Relaxed crystal structures

Ca4ZrN4 (P-1), relaxed in HSE06:
{"group": "P-1", "cell": {"a": 6.115, "b": 6.114, "c": 9.279, "alpha": 84.47, "beta": 70.71, "gamma": 68.55}, "sites": [["Ca", "2i", 0.0369, 0.2486, 0.4053], ["Ca", "2i", 0.2627, 0.2437, 0.9937], ["Ca", "2i", 0.3135, 0.7287, 0.8053], ["Ca", "2i", 0.4494, 0.2629, 0.5741], ["Zr", "2i", 0.1072, 0.7204, 0.2348], ["N", "2i", 0.0754, 0.4876, 0.802], ["N", "2i", 0.1845, 0.0146, 0.6159], ["N", "2i", 0.3031, 0.5146, 0.3782], ["N", "2i", 0.3099, 0.8437, 0.0439]]}

HfNF (P21/c), relaxed in HSE06:
{"group": "P2_1/c", "cell": {"a": 5.362, "b": 5.309, "c": 5.373, "beta": 100.97}, "sites": [["Hf", "4e", 0.1766, 0.0175, 0.2875], ["N", "4e", 0.0343, 0.7472, 0.5074], ["F", "4e", 0.4548, 0.1628, 0.6613]]}
